Relaxed crystal structures

EuZrS3 (Pnma), relaxed in r2SCAN:
{"group": "Pnma", "cell": {"a": 8.505, "b": 3.81, "c": 13.677}, "sites": [["Eu", "4c", 0.0631, 0.25, 0.1803], ["Zr", "4c", 0.3244, 0.25, 0.9462], ["S", "4c", 0.2027, 0.25, 0.7824], ["S", "4c", 0.3411, 0.25, 0.5199], ["S", "4c", 0.488, 0.25, 0.1082]]}
